Relaxed structures from a DFT study of AlMe2Cl adsorbed on bare rutile TiO2(110)

They can include metastable forms and reference structures, such as a clean host or a free molecule. Learned potentials proposed many of the starting structures, and made any amorphous part.

A slab (AlC2ClH18O78Ti36), relaxed in r2SCAN+rVV10 with the first 54 atoms held:
136
Lattice="10.9719 0 0 3.3121 10.4601 0 0 0 31" pbc="T T F"
H 0.693 0.504 5
H 3.074 2.247 5
H 5.455 3.991 5
H 7.835 5.734 5
H 10.216 7.477 5
H 12.597 9.221 5
H 6.201 1.511 5.433
O 2.484 1.582 5.391
O 4.865 3.325 5.391
H 8.581 3.255 5.433
H 10.962 4.998 5.433
O 7.245 5.068 5.391
H 2.371 6.741 5.433
O 9.626 6.812 5.391
H 4.751 8.485 5.433
O 12.007 8.555 5.391
H 7.132 10.228 5.433
O 3.415 10.299 5.391
O 6.676 0.872 6.001
O 9.057 2.615 6.001
O 11.438 4.358 6.001
O 2.846 6.102 6.001
O 5.227 7.845 6.001
O 7.608 9.588 6.001
Ti 0 0 7.27
Ti 5.486 0 7.27
O 9.032 0.152 7.27
O 4.321 1.591 7.27
Ti 2.381 1.743 7.27
Ti 7.867 1.743 7.27
O 11.413 1.895 7.27
O 6.701 3.335 7.27
Ti 4.761 3.487 7.27
Ti 10.247 3.487 7.27
O 2.821 3.639 7.27
O 9.082 5.078 7.27
Ti 1.656 5.23 7.27
Ti 7.142 5.23 7.27
O 5.202 5.382 7.27
O 11.463 6.821 7.27
Ti 4.037 6.973 7.27
Ti 9.523 6.973 7.27
O 7.583 7.125 7.27
O 2.871 8.565 7.27
Ti 6.417 8.717 7.27
Ti 11.903 8.717 7.27
O 9.963 8.869 7.27
O 5.252 10.308 7.27
O 6.676 0.872 8.538
O 9.057 2.615 8.538
O 11.438 4.358 8.538
O 2.846 6.102 8.538
O 5.227 7.845 8.538
O 7.608 9.588 8.538
O 2.405 1.727 9.306
O 4.783 3.471 9.298
O 7.179 5.229 9.306
O 9.542 6.963 9.32
O 11.909 8.692 9.307
O 3.336 10.446 9.299
Ti 6.008 4.345 10.432
Ti 13.102 9.549 10.434
O 8.643 0.696 10.536
Ti 1.22 0.838 10.466
O 11.024 2.433 10.533
Ti 3.607 2.593 10.466
O 2.437 4.178 10.533
O 4.811 5.925 10.536
Ti 8.397 6.101 10.535
Ti 10.716 7.79 10.534
O 4.743 1.031 10.56
Ti 9.084 2.59 10.644
O 7.127 2.774 10.554
O 9.505 4.51 10.569
Ti 2.875 6.078 10.643
O 11.887 6.254 10.569
O 7.189 7.671 10.56
O 3.288 7.997 10.554
O 9.572 9.418 10.56
O 5.669 9.745 10.559
Ti 6.7 0.846 10.673
Ti 11.467 4.327 10.685
Ti 5.252 7.82 10.673
Ti 7.634 9.566 10.682
O 2.394 1.738 11.843
O 4.775 3.481 11.839
O 7.134 5.218 11.83
O 11.93 8.73 11.831
O 3.327 10.456 11.839
O 9.54 6.964 11.873
O 6.705 0.869 12.526
O 9.101 2.588 12.516
O 11.485 4.306 12.525
O 2.87 6.059 12.515
O 5.231 7.826 12.526
O 7.616 9.587 12.529
Ti 2.402 1.728 13.637
Ti 4.786 3.474 13.629
Ti 7.157 5.224 13.622
Ti 11.919 8.71 13.623
Ti 3.329 10.443 13.629
Ti 9.554 6.945 13.835
O 6.686 3.354 13.946
Ti 10.226 3.427 13.94
O 9.056 5.061 13.856
Ti 1.734 5.242 13.94
O 11.499 6.849 13.857
O 7.611 7.066 13.908
O 2.871 8.595 13.946
O 10.024 8.833 13.91
O 9.087 0.107 13.959
O 4.309 1.617 13.958
Ti 7.861 1.712 13.993
O 11.467 1.854 13.977
O 2.858 3.583 13.978
O 5.241 5.324 13.958
Ti 4.083 6.978 13.992
Ti 6.444 8.709 14.004
O 5.243 10.337 13.958
Ti 8.812 10.442 14.005
O 9.082 2.607 15.04
O 2.857 6.087 15.04
O 6.695 0.854 15.071
O 11.391 4.435 15.124
O 5.251 7.83 15.071
O 7.637 9.561 15.071
Cl 9.628 6.839 16.289
Al 10.988 4.992 16.839
H 8.788 3.716 17.346
H 12.863 6.709 17.348
H 10.177 2.742 17.783
C 9.792 3.767 17.769
H 2.411 5.089 17.77
C 12.519 5.761 17.765
H 9.697 4.088 18.811
H 12.247 5.938 18.811

A slab (AlC2ClH18O78Ti36), relaxed in r2SCAN+rVV10 with the first 54 atoms held:
136
Lattice="10.9719 0 0 3.3121 10.4601 0 0 0 31" pbc="T T F"
H 0.693 0.504 5
H 3.074 2.247 5
H 5.455 3.991 5
H 7.835 5.734 5
H 10.216 7.477 5
H 12.597 9.221 5
H 6.201 1.511 5.433
O 2.484 1.582 5.391
O 4.865 3.325 5.391
H 8.581 3.255 5.433
H 10.962 4.998 5.433
O 7.245 5.068 5.391
H 2.371 6.741 5.433
O 9.626 6.812 5.391
H 4.751 8.485 5.433
O 12.007 8.555 5.391
H 7.132 10.228 5.433
O 3.415 10.299 5.391
O 6.676 0.872 6.001
O 9.057 2.615 6.001
O 11.438 4.358 6.001
O 2.846 6.102 6.001
O 5.227 7.845 6.001
O 7.608 9.588 6.001
Ti 0 0 7.27
Ti 5.486 0 7.27
O 9.032 0.152 7.27
O 4.321 1.591 7.27
Ti 2.381 1.743 7.27
Ti 7.867 1.743 7.27
O 11.413 1.895 7.27
O 6.701 3.335 7.27
Ti 4.761 3.487 7.27
Ti 10.247 3.487 7.27
O 2.821 3.639 7.27
O 9.082 5.078 7.27
Ti 1.656 5.23 7.27
Ti 7.142 5.23 7.27
O 5.202 5.382 7.27
O 11.463 6.821 7.27
Ti 4.037 6.973 7.27
Ti 9.523 6.973 7.27
O 7.583 7.125 7.27
O 2.871 8.565 7.27
Ti 6.417 8.717 7.27
Ti 11.903 8.717 7.27
O 9.963 8.869 7.27
O 5.252 10.308 7.27
O 6.676 0.872 8.538
O 9.057 2.615 8.538
O 11.438 4.358 8.538
O 2.846 6.102 8.538
O 5.227 7.845 8.538
O 7.608 9.588 8.538
O 2.4 1.732 9.32
O 4.767 3.462 9.307
O 7.166 5.215 9.298
O 9.547 6.956 9.306
O 11.925 8.701 9.298
O 3.349 10.458 9.306
Ti 5.962 4.315 10.433
Ti 13.148 9.578 10.433
O 8.641 0.694 10.535
Ti 1.258 0.867 10.534
Ti 3.571 2.562 10.534
O 4.813 5.926 10.535
Ti 8.361 6.07 10.466
O 7.195 7.662 10.533
Ti 10.752 7.82 10.466
O 9.579 9.408 10.533
Ti 6.704 0.846 10.644
O 4.745 1.024 10.57
O 11.018 2.441 10.56
O 7.118 2.767 10.555
O 2.43 4.186 10.56
O 9.499 4.514 10.56
O 11.885 6.261 10.56
Ti 5.253 7.818 10.643
O 3.297 8.003 10.555
O 5.675 9.739 10.569
Ti 9.083 2.59 10.673
Ti 11.463 4.334 10.682
Ti 2.872 6.076 10.673
Ti 7.638 9.557 10.685
O 4.788 3.501 11.831
O 7.156 5.225 11.839
O 9.536 6.968 11.842
O 11.916 8.711 11.839
O 14.276 10.448 11.831
O 2.398 1.733 11.873
O 6.7 0.827 12.515
O 9.062 2.594 12.526
O 11.447 4.356 12.529
O 2.874 6.098 12.526
O 5.272 7.816 12.515
O 7.654 9.535 12.525
Ti 4.776 3.478 13.623
Ti 7.159 5.211 13.629
Ti 9.544 6.956 13.637
Ti 11.927 8.703 13.629
Ti 3.327 10.452 13.623
Ti 2.412 1.713 13.834
Ti 5.562 0.009 13.941
O 4.356 1.618 13.855
O 11.441 1.835 13.91
O 6.7 3.363 13.945
O 2.882 3.602 13.91
O 2.856 8.583 13.945
Ti 6.396 8.654 13.94
O 5.227 10.29 13.856
O 9.071 0.093 13.959
Ti 7.911 1.747 13.993
Ti 10.274 3.477 14.005
O 9.073 5.105 13.957
Ti 1.668 5.21 14.005
O 5.257 5.335 13.959
O 11.451 6.846 13.957
Ti 4.03 6.94 13.992
O 7.637 7.082 13.977
O 9.999 8.812 13.978
O 6.686 0.855 15.04
O 5.251 7.837 15.04
O 9.08 2.6 15.071
O 11.467 4.33 15.072
O 2.865 6.083 15.07
O 7.56 9.664 15.125
Cl 2.49 1.611 16.288
Al 7.15 10.218 16.839
H 4.939 8.957 17.349
H 5.724 1.463 17.363
C 5.37 0.515 17.772
H 6.324 7.969 17.771
C 5.948 8.996 17.765
H 9.541 10.296 17.776
H 5.096 0.688 18.818
H 5.863 9.312 18.81

A slab (AlC2ClH18O78Ti36), relaxed in r2SCAN+rVV10 with the first 54 atoms held:
136
Lattice="10.9719 0 0 3.3121 10.4601 0 0 0 31" pbc="T T F"
H 0.693 0.504 5
H 3.074 2.247 5
H 5.455 3.991 5
H 7.835 5.734 5
H 10.216 7.477 5
H 12.597 9.221 5
H 6.201 1.511 5.433
O 2.484 1.582 5.391
O 4.865 3.325 5.391
H 8.581 3.255 5.433
H 10.962 4.998 5.433
O 7.245 5.068 5.391
H 2.371 6.741 5.433
O 9.626 6.812 5.391
H 4.751 8.485 5.433
O 12.007 8.555 5.391
H 7.132 10.228 5.433
O 3.415 10.299 5.391
O 6.676 0.872 6.001
O 9.057 2.615 6.001
O 11.438 4.358 6.001
O 2.846 6.102 6.001
O 5.227 7.845 6.001
O 7.608 9.588 6.001
Ti 0 0 7.27
Ti 5.486 0 7.27
O 9.032 0.152 7.27
O 4.321 1.591 7.27
Ti 2.381 1.743 7.27
Ti 7.867 1.743 7.27
O 11.413 1.895 7.27
O 6.701 3.335 7.27
Ti 4.761 3.487 7.27
Ti 10.247 3.487 7.27
O 2.821 3.639 7.27
O 9.082 5.078 7.27
Ti 1.656 5.23 7.27
Ti 7.142 5.23 7.27
O 5.202 5.382 7.27
O 11.463 6.821 7.27
Ti 4.037 6.973 7.27
Ti 9.523 6.973 7.27
O 7.583 7.125 7.27
O 2.871 8.565 7.27
Ti 6.417 8.717 7.27
Ti 11.903 8.717 7.27
O 9.963 8.869 7.27
O 5.252 10.308 7.27
O 6.676 0.872 8.538
O 9.057 2.615 8.538
O 11.438 4.358 8.538
O 2.846 6.102 8.538
O 5.227 7.845 8.538
O 7.608 9.588 8.538
O 2.377 1.717 9.303
O 4.782 3.476 9.295
O 7.16 5.217 9.294
O 9.561 6.977 9.296
O 11.935 8.726 9.325
O 3.314 10.447 9.332
Ti 3.572 2.57 10.424
Ti 8.392 6.09 10.427
Ti 1.152 0.82 10.513
O 4.73 1.027 10.548
O 7.119 2.779 10.549
O 2.43 4.185 10.525
Ti 5.974 4.342 10.46
O 9.506 4.524 10.549
O 4.818 5.924 10.522
O 7.186 7.668 10.525
Ti 10.787 7.877 10.483
O 3.298 7.995 10.548
O 8.634 0.706 10.584
O 11.017 2.444 10.569
Ti 2.857 6.083 10.62
O 11.887 6.257 10.555
Ti 5.257 7.835 10.573
O 9.574 9.419 10.564
Ti 13.13 9.575 10.621
O 5.673 9.74 10.555
Ti 6.694 0.863 10.679
Ti 9.073 2.599 10.681
Ti 11.464 4.343 10.682
Ti 7.626 9.57 10.687
O 2.405 1.771 11.831
O 4.775 3.479 11.834
O 7.159 5.221 11.834
O 9.507 6.966 11.814
O 11.93 8.687 11.886
O 3.337 10.438 11.896
O 6.654 0.896 12.525
O 9.061 2.647 12.53
O 11.473 4.362 12.534
O 2.883 6.067 12.495
O 5.246 7.822 12.483
O 7.613 9.569 12.528
Ti 2.393 1.765 13.612
Ti 4.777 3.461 13.618
Ti 7.184 5.21 13.619
Ti 9.519 6.977 13.593
Ti 4.165 6.899 13.752
Ti 11.862 8.742 13.804
Ti 0.034 0.048 13.877
O 9.05 0.119 13.857
O 11.474 1.901 13.915
O 5.243 5.332 13.949
O 11.401 6.821 13.853
O 9.945 8.82 13.891
O 5.283 10.37 13.854
Ti 5.476 0.011 13.998
O 4.301 1.634 13.96
Ti 7.873 1.743 13.994
O 6.68 3.371 13.979
Ti 10.248 3.497 14.006
O 2.885 3.638 13.973
O 9.063 5.111 13.954
Ti 12.622 5.245 13.997
O 7.591 7.066 13.954
Ti 6.424 8.72 14.01
O 2.86 8.566 14.055
O 5.152 7.852 15.005
O 6.701 0.836 15.062
O 9.082 2.598 15.061
O 11.457 4.389 15.07
O 2.806 6.294 15.054
O 7.602 9.585 15.073
H 11.125 9.371 15.919
Al 2.755 7.971 15.961
C 11.757 8.521 16.207
Cl 3.4 10.403 16.244
H 11.106 7.662 16.391
H 12.098 8.871 17.191
H 4.545 7.217 17.626
C 3.48 7.449 17.693
H 2.97 6.549 18.052
H 3.359 8.229 18.448

A slab (AlC2ClH18O78Ti36), relaxed in r2SCAN+rVV10 with the first 54 atoms held:
136
Lattice="10.9719 0 0 3.3121 10.4601 0 0 0 31" pbc="T T F"
H 0.693 0.504 5
H 3.074 2.247 5
H 5.455 3.991 5
H 7.835 5.734 5
H 10.216 7.477 5
H 12.597 9.221 5
H 6.201 1.511 5.433
O 2.484 1.582 5.391
O 4.865 3.325 5.391
H 8.581 3.255 5.433
H 10.962 4.998 5.433
O 7.245 5.068 5.391
H 2.371 6.741 5.433
O 9.626 6.812 5.391
H 4.751 8.485 5.433
O 12.007 8.555 5.391
H 7.132 10.228 5.433
O 3.415 10.299 5.391
O 6.676 0.872 6.001
O 9.057 2.615 6.001
O 11.438 4.358 6.001
O 2.846 6.102 6.001
O 5.227 7.845 6.001
O 7.608 9.588 6.001
Ti 0 0 7.27
Ti 5.486 0 7.27
O 9.032 0.152 7.27
O 4.321 1.591 7.27
Ti 2.381 1.743 7.27
Ti 7.867 1.743 7.27
O 11.413 1.895 7.27
O 6.701 3.335 7.27
Ti 4.761 3.487 7.27
Ti 10.247 3.487 7.27
O 2.821 3.639 7.27
O 9.082 5.078 7.27
Ti 1.656 5.23 7.27
Ti 7.142 5.23 7.27
O 5.202 5.382 7.27
O 11.463 6.821 7.27
Ti 4.037 6.973 7.27
Ti 9.523 6.973 7.27
O 7.583 7.125 7.27
O 2.871 8.565 7.27
Ti 6.417 8.717 7.27
Ti 11.903 8.717 7.27
O 9.963 8.869 7.27
O 5.252 10.308 7.27
O 6.676 0.872 8.538
O 9.057 2.615 8.538
O 11.438 4.358 8.538
O 2.846 6.102 8.538
O 5.227 7.845 8.538
O 7.608 9.588 8.538
O 2.39 1.71 9.311
O 4.769 3.46 9.29
O 7.167 5.217 9.292
O 9.547 6.957 9.297
O 11.95 8.716 9.301
O 3.349 10.445 9.322
Ti 5.92 4.332 10.408
Ti 10.752 7.876 10.434
O 8.644 0.702 10.535
Ti 3.52 2.527 10.53
O 11.011 2.453 10.531
O 7.132 2.772 10.545
O 2.42 4.192 10.531
Ti 11.478 4.355 10.54
O 4.8 5.917 10.543
Ti 8.356 6.082 10.46
O 11.88 6.247 10.546
O 7.196 7.662 10.536
O 9.588 9.414 10.537
Ti 13.195 9.614 10.48
O 4.752 1.015 10.58
Ti 9.069 2.577 10.552
O 9.502 4.519 10.557
O 3.299 7.993 10.598
O 5.682 9.724 10.604
Ti 1.251 0.884 10.656
Ti 6.69 0.871 10.694
Ti 2.857 6.087 10.721
Ti 5.249 7.826 10.687
Ti 7.625 9.561 10.678
O 2.391 1.759 11.834
O 4.79 3.494 11.818
O 7.142 5.236 11.831
O 9.534 6.981 11.834
O 11.913 8.67 11.832
O 10.972 0.016 11.904
O 6.728 0.865 12.537
O 9.074 2.577 12.486
O 11.484 4.353 12.495
O 5.266 7.773 12.542
O 7.676 9.524 12.531
O 2.841 6.046 12.566
Ti 4.796 3.446 13.595
Ti 10.178 3.609 13.585
Ti 7.116 5.23 13.609
Ti 9.541 6.997 13.617
Ti 11.94 8.681 13.612
O 9.028 0.067 13.849
Ti 3.354 10.396 13.817
O 4.401 1.606 13.865
O 6.732 3.363 13.944
O 9.071 5.095 13.874
O 2.854 8.539 13.927
O 5.257 10.293 13.877
Ti 7.893 1.69 14.018
O 2.913 3.586 13.962
O 5.244 5.315 13.969
O 11.425 6.79 13.974
Ti 4.052 6.926 14.029
O 7.642 7.053 14.013
Ti 6.433 8.676 14
O 10.024 8.809 13.966
Ti 8.825 10.415 13.995
Ti 2.489 1.692 14.127
O 11.478 1.853 14.147
Ti 1.668 5.163 14.064
O 9.215 2.584 15.04
O 11.399 4.143 15.045
O 6.723 0.854 15.079
O 2.84 6.048 15.105
O 5.234 7.823 15.074
O 7.616 9.597 15.06
Al 10.815 2.449 15.919
C 2.71 1.731 16.21
Cl 10.763 0.079 16.276
H 3.771 1.935 16.378
H 2.477 0.747 16.618
H 2.154 2.5 16.755
C 10.833 2.997 17.784
H 11.301 3.974 17.922
H 9.796 3.078 18.126
H 11.331 2.28 18.438
